Relaxed crystal structures

HgCdO2 (Pmma), relaxed in r2SCAN+rVV10:
{"group": "Pmma", "cell": {"a": 6.677, "b": 4.922, "c": 3.336}, "sites": [["Hg", "2a", 0, 0, 0], ["Cd", "2f", 0.25, 0.5, 0.4968], ["O", "2e", 0.25, 0, 0.4238], ["O", "2b", 0, 0.5, 0]]}

Cd2PF (I41/amd), relaxed in r2SCAN+rVV10:
{"group": "I4_1/amd", "origin": 1, "cell": {"a": 5.144, "c": 10.748}, "sites": [["P", "4a", 0, 0, 0], ["F", "4b", 0, 0, 0.5], ["Cd", "8e", 0, 0, 0.2528]]}

HgCdO2 (Pnnm), relaxed in r2SCAN+rVV10:
{"group": "Pnnm", "cell": {"a": 5.726, "b": 6.122, "c": 3.352}, "sites": [["Cd", "2a", 0, 0, 0], ["Hg", "2c", 0, 0.5, 0], ["O", "4g", 0.3, 0.3246, 0]]}

HgCdO2 (P21/c), relaxed in r2SCAN+rVV10:
{"group": "P2_1/c", "cell": {"a": 6.09, "b": 3.403, "c": 6.076, "beta": 114.08}, "sites": [["Hg", "2a", 0, 0, 0], ["Cd", "2d", 0.5, 0, 0.5], ["O", "4e", 0.2681, 0.3928, 0.2102]]}

Hg3CdO4 (R-3m), relaxed in r2SCAN+rVV10:
{"group": "R-3m", "cell": {"a": 3.5, "c": 37.68}, "sites": [["Cd", "3a", 0, 0, 0], ["Hg", "3b", 0, 0, 0.5], ["Hg", "6c", 0, 0, 0.2512], ["O", "6c", 0, 0, 0.1988], ["O", "6c", 0, 0, 0.3036]]}
